Relaxed structures: amorphous Zn74Ge20In6 oxide

A learned potential made each cell by melting and quenching, and DFT then relaxed it at 0 K.

A cell of the glass, with its volume free (Ge9In2O54Zn33), relaxed in r2SCAN+rVV10:
98
Lattice="10.5527 0 0 0 10.5527 0 0 0 10.5527" pbc="T T T"
Zn 0 7.047 0.127
Zn 3.314 1.676 0.338
O 1.781 0.504 0.374
O 8.705 7.76 0.627
Ge 6.034 0.738 0.659
O 6.951 2.323 0.691
O 0.431 5.078 0.687
O 1.089 8.558 0.709
In 5.036 6.142 1.147
O 7.844 4.551 1.241
Zn 9.601 3.474 1.324
O 9.834 0.188 1.41
O 3.012 6.238 1.555
Ge 0.937 10.158 1.732
O 4.698 1.549 1.755
Zn 8.106 6.413 1.846
O 3.761 9.274 1.841
Zn 8.484 9.454 1.756
Ge 1.731 5.108 1.91
O 6.674 10.155 1.873
Ge 6.743 3.4 2.155
O 2.344 3.504 2.265
O 5.317 4.364 2.36
Zn 2.517 7.904 2.472
O 6.311 7.015 2.601
Zn 5.528 8.771 2.615
Zn 3.748 0.355 3.058
O 1.732 0.679 3.069
O 9.83 2.966 3.121
O 0.924 8.882 3.227
Zn 4.064 3.224 3.315
O 0.984 5.863 3.332
Zn 1.127 2.485 3.472
Zn 10.238 7.349 3.541
O 8.799 8.699 3.498
O 8.82 5.945 3.599
O 7.124 2.711 3.694
O 3.264 7.157 4.204
Zn 7.062 6.48 4.334
Zn 8.9 1.755 4.371
O 4.866 9.49 4.366
O 4.214 1.634 4.517
Zn 9.835 4.553 4.546
Zn 1.13 10.127 4.754
Zn 2.236 5.445 4.881
O 7.717 0.31 5.049
O 1.095 3.757 5.046
O 3.881 4.359 4.967
Ge 8.273 9.197 5.073
Zn 5.757 0.557 5.315
Ge 3.763 8.427 5.26
O 0.048 1.034 5.467
Zn 6.871 3.446 5.532
O 7.032 8.06 5.526
O 6.606 5.332 5.813
O 8.833 3.269 5.886
O 2.512 9.453 5.945
Zn 4.73 5.63 6.155
O 9.616 9.06 6.213
In 4.018 2.727 6.345
O 9.558 5.923 6.274
Zn 1.149 2.414 6.36
O 6.021 2.163 6.712
O 1.833 6.21 6.697
O 4.426 7.494 6.68
Zn 9.831 0.309 7.078
Zn 7.789 6.047 7.192
Zn 6.101 8.457 7.238
O 5.352 10.201 7.153
O 2.566 1.63 7.341
Ge 0.316 5.744 7.396
Zn 3.401 10.447 7.506
O 4.31 4.367 7.621
Ge 9.017 3.234 7.656
O 0.197 3.926 7.882
O 8.612 1.568 8.012
Zn 2.862 7.317 8.038
Zn 9.396 8.323 8.051
Zn 6.494 0.862 8.207
O 7.55 7.686 8.258
O 7.959 4.421 8.389
O 10.506 6.843 8.73
O 2.929 9.078 8.817
O 10.134 9.991 8.813
Ge 3.771 4.599 9.251
O 2.787 6.001 9.398
Zn 1.287 9.682 9.579
Zn 0.915 3.475 9.812
O 7.312 0.015 9.892
O 4.783 0.552 9.921
O 2.793 3.269 9.897
Zn 7.077 3.97 9.981
Zn 9.238 0.793 10.055
Zn 7.171 8.438 10.053
O 9.799 2.672 10.173
O 5.296 4.721 10.157
Zn 4.036 9.198 10.432
O 5.421 7.829 10.509

A cell of the glass, with its volume free (Ge8In4O54Zn32), relaxed in r2SCAN+rVV10:
98
Lattice="10.6433 0 0 0 10.6433 0 0 0 10.6433" pbc="T T T"
Zn 10.353 1.837 0.004
O 4.57 6.225 0.094
In 1.989 9.964 0.245
O 5.354 9.073 0.346
O 0.143 0.108 0.595
O 8.672 2.68 0.62
O 5.873 1.363 0.768
O 1.21 3.148 0.846
Zn 9.009 6.736 0.849
O 7.834 10.113 0.959
O 3.032 0.835 1.113
O 9.893 5.075 1.403
Zn 6.054 5.276 1.454
O 1.914 6.07 1.541
Ge 0.877 4.647 1.714
O 2.573 8.678 1.728
Zn 9.644 9.834 1.798
Ge 4.569 1.003 1.859
In 7.657 1.34 1.958
Zn 6.519 9.01 1.975
O 9.876 7.962 2.123
Zn 2.118 2.175 2.391
O 7.617 5.816 2.484
Zn 8.584 4.123 2.561
Zn 1.104 7.85 2.617
O 5.214 10.345 2.918
O 4.038 2.257 2.989
O 5.029 5.127 3.148
Zn 3.171 5.55 3.128
O 7.118 2.857 3.223
Zn 3.701 9.024 3.242
O 1.621 4.237 3.312
O 8.844 0.305 3.363
O 1.027 1.003 3.388
Zn 8.75 7.172 3.52
O 7.073 8.194 3.604
Zn 5.358 3.367 3.868
O 9.641 3.307 4.005
O 3.274 7.27 4.021
Zn 6.427 6.158 4.241
O 0.86 8.935 4.274
Zn 10.008 1.481 4.463
Zn 7.729 9.869 4.496
Ge 1.523 10.515 4.637
Zn 0.286 4.564 4.737
O 10.05 6.39 4.683
O 3.244 10.301 4.744
Zn 4.817 0.67 5.002
Zn 7.907 3.101 5.083
O 7.464 4.918 5.508
O 5.427 2.426 5.611
Ge 3.673 6.969 5.731
Zn 10.489 8.096 5.652
O 5.445 7.014 5.767
O 6.326 10.357 5.817
O 0.525 0.584 5.919
O 8.769 9 5.906
O 3.017 5.311 6.007
O 8.592 1.735 6.441
Zn 9.151 5.815 6.397
Zn 4.035 3.638 6.526
O 10.639 4.457 6.658
O 2.872 8.139 6.701
In 6.659 8.481 6.777
Zn 6.63 1.426 7.061
O 2.933 2.106 7.189
Zn 9.092 10.449 7.194
O 0.338 7.146 7.323
Zn 6.771 5.151 7.376
Zn 1.515 5.505 7.385
O 7.801 6.79 7.438
Zn 9.632 3.055 7.606
Zn 1.179 0.857 7.726
O 5.274 4.208 7.863
Zn 3.532 9.019 8.218
O 0.046 9.859 8.244
O 5.214 0.534 8.282
O 7.678 9.533 8.412
O 5.198 7.995 8.473
Ge 3.78 1.474 8.606
O 8.397 4.232 8.642
Ge 0.431 8.219 8.712
O 0.337 2.268 8.841
O 2.697 0.058 8.932
O 7.428 1.726 9.006
Zn 8.323 7.759 9.003
O 2.334 5.181 9.116
Zn 1.777 3.402 9.513
O 2.034 8.226 9.536
Zn 4.555 4.454 9.584
O 3.624 2.711 9.825
Ge 7.618 3.25 9.867
O 9.988 7.551 9.911
In 6.616 10.6 9.874
Ge 5.586 7.551 10.128
Zn 2.588 6.582 10.445
O 7.236 7.056 10.51
O 6.282 4.076 10.634

A cell of the glass, with its volume free (Ge9In2O54Zn33), relaxed in r2SCAN+rVV10:
98
Lattice="10.7794 0 0 0 10.7794 0 0 0 10.7794" pbc="T T T"
O 6.472 2.819 0.034
O 0.861 1.226 0.121
Ge 4.677 2.876 0.109
O 0.033 8.597 0.084
Ge 6.523 8.899 0.291
Zn 8.523 6.358 0.45
O 5.317 7.613 0.504
O 8.165 8.317 0.516
Zn 5.652 5.746 0.688
O 2.515 6.816 0.729
Zn 9.854 1.095 0.768
O 4.401 4.362 1.039
O 3.902 1.634 1.106
O 10.202 5.884 1.112
Zn 4.233 10.514 1.109
O 1.331 3.66 1.176
O 9.12 2.827 1.375
Ge 7.417 3.244 1.471
O 6.091 10.074 1.532
Zn 2.015 1.861 1.577
Zn 2.659 5.025 1.628
O 7.248 4.996 1.801
Zn 9.758 8.796 1.855
Zn 10.419 4.091 2.094
O 9.266 10.723 2.236
Zn 2.549 7.733 2.452
O 6.845 2.057 2.65
O 3.532 9.426 2.719
O 0.674 8.202 2.95
Zn 10.512 6.513 3.123
Ge 8.021 0.841 3.164
O 8.784 7.565 3.189
O 1.761 0.874 3.311
O 2.581 5.949 3.336
Zn 7.214 6.351 3.257
Zn 5.698 9.349 3.355
O 10.335 4.8 3.886
O 5.817 7.562 3.939
Ge 2.924 10.492 4
Zn 0.055 0.796 4.234
O 9.13 1.72 4.234
O 7.187 10.446 4.159
O 4.521 0.393 4.375
Zn 8.566 9.06 4.397
Zn 0.748 8.507 4.826
Zn 2.71 5.266 5.01
O 7.205 5.324 4.966
O 10.188 9.926 5.09
Zn 9.049 4.812 5.301
O 2.336 9.593 5.365
Zn 6.569 7.09 5.646
O 6.221 2.294 5.734
Ge 4.994 1.08 5.942
Zn 8.093 1.81 5.905
Zn 5.928 4.221 5.955
O 7.935 8.424 6.083
O 0.764 1.325 6.198
O 4.218 5.219 6.32
O 3.575 2.074 6.39
O 9.195 3.237 6.519
O 1.662 4.623 6.455
Zn 0.28 3.291 6.572
O 0.629 7.71 6.606
Zn 10.204 10.676 6.862
Zn 9.44 7.634 6.978
O 9.522 5.74 7.106
O 5.365 10.562 7.061
Zn 4.115 6.916 7.186
Ge 2.179 1.471 7.28
O 8.389 0.495 7.361
Zn 1.805 9.068 7.38
Zn 0.643 5.954 7.523
O 6.084 7.275 7.558
O 6.752 4.432 7.749
In 7.144 9.517 7.675
O 2.606 0.033 8.115
In 3.057 4.35 8.244
Zn 8.684 4.312 8.15
O 3.312 8.198 8.22
O 1.521 2.745 8.295
O 0.21 9.956 8.526
Ge 6.173 5.824 8.612
O 8.727 8.376 8.641
Zn 4.316 9.962 8.724
Zn 8.852 1.548 8.906
O 4.46 5.777 9.123
O 1.307 5.336 9.242
O 4.073 2.837 9.272
O 9.559 3.18 9.411
O 6.135 9.649 9.508
Ge 9.725 9.337 9.692
O 7.142 5.837 10.042
Zn 1.641 10.541 9.977
Zn 0.619 3.314 10.06
O 8.911 0.057 10.163
Zn 3.6 7.661 10.171
O 3.29 9.687 10.459
Zn 0.781 6.607 10.697

A cell of the glass, with its volume free (Ge9In2O53Zn32), relaxed in r2SCAN+rVV10:
96
Lattice="10.7377 0 0 0 10.7377 0 0 0 10.7377" pbc="T T T"
Zn 6.494 4.34 0.203
O 2.775 6.893 0.207
Zn 9.295 5.146 0.277
Zn 5.095 9.287 0.338
O 6.901 2.362 0.505
O 9.528 10.599 0.503
O 5.838 7.519 0.69
Zn 8.862 1.758 0.809
Zn 2.073 8.611 0.827
O 7.702 5.382 1.539
O 8.585 7.972 1.466
O 3.608 9.619 1.487
Zn 1.347 3.732 1.558
O 10.316 4.327 1.627
O 3.848 1.543 1.71
O 5.016 4.745 1.696
Ge 7.12 7.041 1.762
Zn 3.551 6.062 1.863
Zn 10.578 10.148 2.035
O 0.902 8.513 2.403
Ge 3.083 0.214 2.542
O 1.363 0.693 2.454
Zn 3.988 3.288 2.513
O 8.778 2.462 2.573
O 2.472 4.586 2.807
Zn 10.029 7.479 2.781
Ge 9.473 4.121 3.211
Zn 6.256 4.718 3.226
O 3.787 7.364 3.3
O 6.567 6.973 3.455
O 9.579 0.079 3.633
In 7.225 1.908 3.778
O 5.363 2.76 3.753
O 10.083 5.821 3.812
Zn 0.243 1.425 3.896
Zn 2.269 8.515 3.964
O 6.87 10.545 4.011
O 7.934 4.282 4.135
O 3.382 10.297 4.143
O 10.726 3.321 4.187
Zn 1.357 5.195 4.301
O 8.908 8.223 4.254
Ge 5.045 6.941 4.451
Ge 8.454 9.851 4.556
O 5.078 5.265 4.887
Zn 5.151 10.108 4.91
O 1.794 6.962 5.11
Zn 8.817 6.584 5.239
Zn 5.204 3.422 5.567
O 5.152 8.217 5.644
O 0.766 1.343 5.739
O 1.015 9.325 5.731
O 7 2.392 5.862
O 1.645 4.369 6.008
Zn 7.874 4.096 6.156
Zn 0.115 3.104 6.285
O 8.4 10.136 6.291
Ge 1.033 7.693 6.486
O 7.683 5.946 6.611
Ge 1.103 0.034 6.788
O 10.095 7.278 6.815
O 5.431 10.646 6.8
Zn 7.177 0.777 6.915
O 4.068 2.957 6.984
Ge 2.557 3.797 7.344
O 9.433 3.819 7.299
Zn 5.151 8.835 7.46
O 2.7 10.658 7.497
Zn 4.176 1.146 7.63
Zn 9.279 9.049 7.638
O 10.649 10.415 8.042
O 1.472 2.595 8.058
O 1.809 7.777 8.059
In 8.926 6.044 8.295
O 2.767 5.021 8.566
O 7.369 1.466 8.689
Zn 8.623 2.935 8.823
Zn 2.653 9.322 8.911
O 8.528 8.045 9.055
O 4.478 8.558 9.188
Zn 1.623 6.367 9.407
Zn 0.595 3.576 9.476
O 4.593 1.387 9.579
O 8.054 4.635 9.634
O 10.677 5.474 9.6
O 5.227 4.982 9.661
Zn 0.062 0.439 9.818
Zn 4.672 6.744 9.912
Ge 6.297 1.208 10.068
O 10.036 2.25 10.059
Zn 3.704 4.048 10.05
O 1.804 10.34 10.354
Zn 8.327 9.174 10.597
O 6.625 10.311 10.638
Zn 2.912 1.223 10.664
O 2.215 3.097 10.733

A cell of the glass, with its volume free (Ge9In4O57Zn33), relaxed in r2SCAN+rVV10:
103
Lattice="10.8832 0 0 0 10.8832 0 0 0 10.8832" pbc="T T T"
Zn 5.986 7.797 0.179
O 9.263 10.805 0.25
O 4.571 6.393 0.429
Ge 2.93 7.024 0.547
Zn 1.257 1.25 0.699
O 6.163 0.163 0.767
O 3.342 1.086 0.896
O 1.768 5.715 0.931
O 9.609 5.844 1.171
O 5.654 2.78 1.327
O 8.678 2.758 1.349
Zn 5.015 4.753 1.344
Ge 4.939 1.141 1.616
O 7.178 8.216 1.616
Zn 1.295 9.57 1.627
Zn 8.553 9.593 1.6
O 2.863 8.395 1.666
Zn 10.075 4.029 1.836
Zn 0.274 6.798 1.83
O 10.525 8.606 1.934
O 6.861 4.9 2.076
Ge 7.216 3.18 2.222
O 1.034 3.295 2.153
O 1.099 0.503 2.512
Zn 8.259 6.165 2.66
Zn 2.058 4.833 2.918
O 4.014 4.628 3.042
O 4.846 0.724 3.277
Ge 1.075 2.02 3.414
Zn 6.44 8.307 3.359
O 9.339 4.598 3.542
O 1.429 6.618 3.47
Zn 2.975 7.83 3.516
O 8.787 10.172 3.466
O 7.235 2.165 3.644
O 4.826 7.229 3.824
Zn 10.051 8.716 3.805
Zn 8.89 1.1 4.048
O 8.223 7.43 4.15
Zn 3.227 0.335 4.313
O 10.458 2.148 4.297
Ge 4.819 5.544 4.347
O 2.449 2.103 4.479
O 2.813 9.386 4.582
O 6.207 9.58 4.785
O 0.93 4.36 4.864
O 6.44 5.148 4.886
Ge 10.036 3.922 5.028
In 6.153 0.91 5.07
Zn 0.401 6.424 5.096
Zn 8.072 9.433 5.326
O 0.055 8.342 5.423
Zn 2.497 3.724 5.75
O 3.667 5.407 5.668
O 8.15 0.429 5.847
O 8.725 3.058 5.843
Zn 4.67 9.24 5.81
O 4.344 0.303 5.947
In 7.88 6.457 6.028
Zn 6.957 3.764 6.11
O 9.889 5.507 6.079
Zn 1.839 8.847 6.112
O 5.96 2.299 6.729
O 8.445 8.333 6.883
Zn 4.137 6.742 7.116
O 6.046 7.07 7.237
O 3.595 8.596 7.202
Zn 4.122 1.432 7.391
In 9.04 1.497 7.352
O 3.111 3.103 7.441
Zn 10.175 8.813 7.406
O 10.744 2.786 7.493
O 7.815 4.923 7.586
Zn 9.706 4.426 7.927
O 1.105 8.538 7.868
O 2.829 5.819 8.267
Zn 7.115 8.408 8.33
O 10.302 10.851 8.38
Zn 0.887 1.602 8.533
O 2.561 0.63 8.591
Zn 6.402 2.689 8.657
Ge 3.522 4.291 8.68
Zn 6.475 5.724 8.71
Zn 1.071 6.794 8.776
O 8.209 2.366 9.043
O 5.255 4.27 9.028
In 2.767 9.455 9.019
O 7.209 10.201 8.951
O 5.136 1.248 9.267
O 10.672 5.459 9.34
O 9.906 8.344 9.61
O 7.318 7.028 9.829
Ge 5.868 10.633 9.933
Zn 3.377 1.755 10
O 2.229 7.733 10.035
O 4.754 9.254 10.022
Ge 10.31 9.995 9.974
O 2.798 3.613 10.139
Zn 9.195 6.652 10.325
O 0.245 2.355 10.409
Zn 0.926 4.244 10.43
Zn 9.139 1.828 10.604
O 1.086 10.275 10.63

A cell of the glass, with its volume free (Ge9In2O54Zn33), relaxed in r2SCAN+rVV10:
98
Lattice="10.7251 0 0 0 10.7251 0 0 0 10.7251" pbc="T T T"
O 1.558 8.166 0.006
In 0.483 9.928 0.077
O 8.144 1.575 0.234
O 2.056 4.564 0.478
Zn 5.292 6.819 0.531
Ge 3.727 4.084 0.638
Zn 3.393 8.823 0.596
Ge 7.819 3.29 0.913
O 8.621 4.91 0.908
O 2.446 10.502 1.015
Zn 8.385 9.331 1.241
In 1.541 6.456 1.251
Zn 10.496 2.301 1.502
O 6.227 3.801 1.505
O 0.032 0.383 1.715
O 3.542 7.183 1.741
O 9.378 7.453 1.851
O 6.641 6.948 1.953
Ge 8.21 6.15 2.133
O 3.854 3.907 2.43
O 8.607 2.634 2.459
O 7.434 9.977 2.604
Ge 1.504 0.128 2.775
O 0.583 3.518 2.75
Ge 5.495 3.394 3.054
Zn 6.228 8.584 3.086
O 2.896 1.143 3.209
O 1.159 6.502 3.244
Zn 7.669 1.032 3.304
O 5.744 1.707 3.349
Zn 2.311 2.965 3.32
O 1.448 9.133 3.255
Zn 10.479 7.813 3.431
Zn 3.103 8.008 3.47
Zn 9.695 3.846 3.736
O 8.546 5.446 3.714
O 4.617 9.316 4.039
O 0.482 0.704 4.227
Zn 4.432 0.543 4.34
O 5.777 4.353 4.475
Zn 1.654 5.285 4.54
O 6.702 8.004 4.944
O 9.671 8.565 4.997
O 8.004 0.658 5.17
O 2.216 3.618 5.196
O 3.684 7.128 5.165
Zn 0.426 9.812 5.185
Zn 7.377 5.212 5.28
Zn 0.761 2.136 5.4
Zn 7.955 9.509 5.446
O 9.963 3.346 5.612
Ge 5.069 8.17 5.655
O 4.397 1.644 6.009
Zn 5.536 3.219 6.128
O 0.819 6.151 6.084
Zn 8.456 2.158 6.22
Zn 9.964 7.242 6.395
Zn 2.255 7.475 6.451
O 1.595 9.248 6.494
O 7.322 3.68 6.713
O 8.27 6.242 6.664
O 4.723 9.442 6.817
Zn 0.286 4.493 6.912
Zn 2.925 2.912 6.962
O 1.376 1.768 7.234
O 5.584 7.06 7.195
Zn 4.876 0.501 7.49
O 7.808 9.013 7.462
O 4.44 3.94 7.637
Ge 7.251 7.34 7.673
Zn 1.912 10.617 7.733
O 8.817 1.31 8.083
Zn 8.151 4.716 8.247
O 2.96 7.235 8.284
O 10.228 7.733 8.252
O 1.829 4.471 8.422
Zn 3.637 5.483 8.44
Zn 9.403 9.581 8.422
O 9.987 4.081 8.514
Zn 10.673 1.85 8.621
Zn 4.336 8.665 8.594
O 6.009 1.355 8.797
O 3.48 10.642 8.847
O 0.279 10.618 8.898
Zn 1.194 7.359 8.976
Zn 5.342 3.289 9.19
O 7.583 6.511 9.213
Ge 7.626 1.748 9.268
O 7.296 3.517 9.702
Ge 0.656 4.314 9.763
Zn 9.3 7.072 9.972
O 4.626 5.204 10.33
O 0.356 2.668 10.396
O 0.164 5.939 10.354
O 5.007 8.495 10.359
O 9.252 9.068 10.394
Zn 3.395 0.852 10.482
O 4.08 2.577 10.57
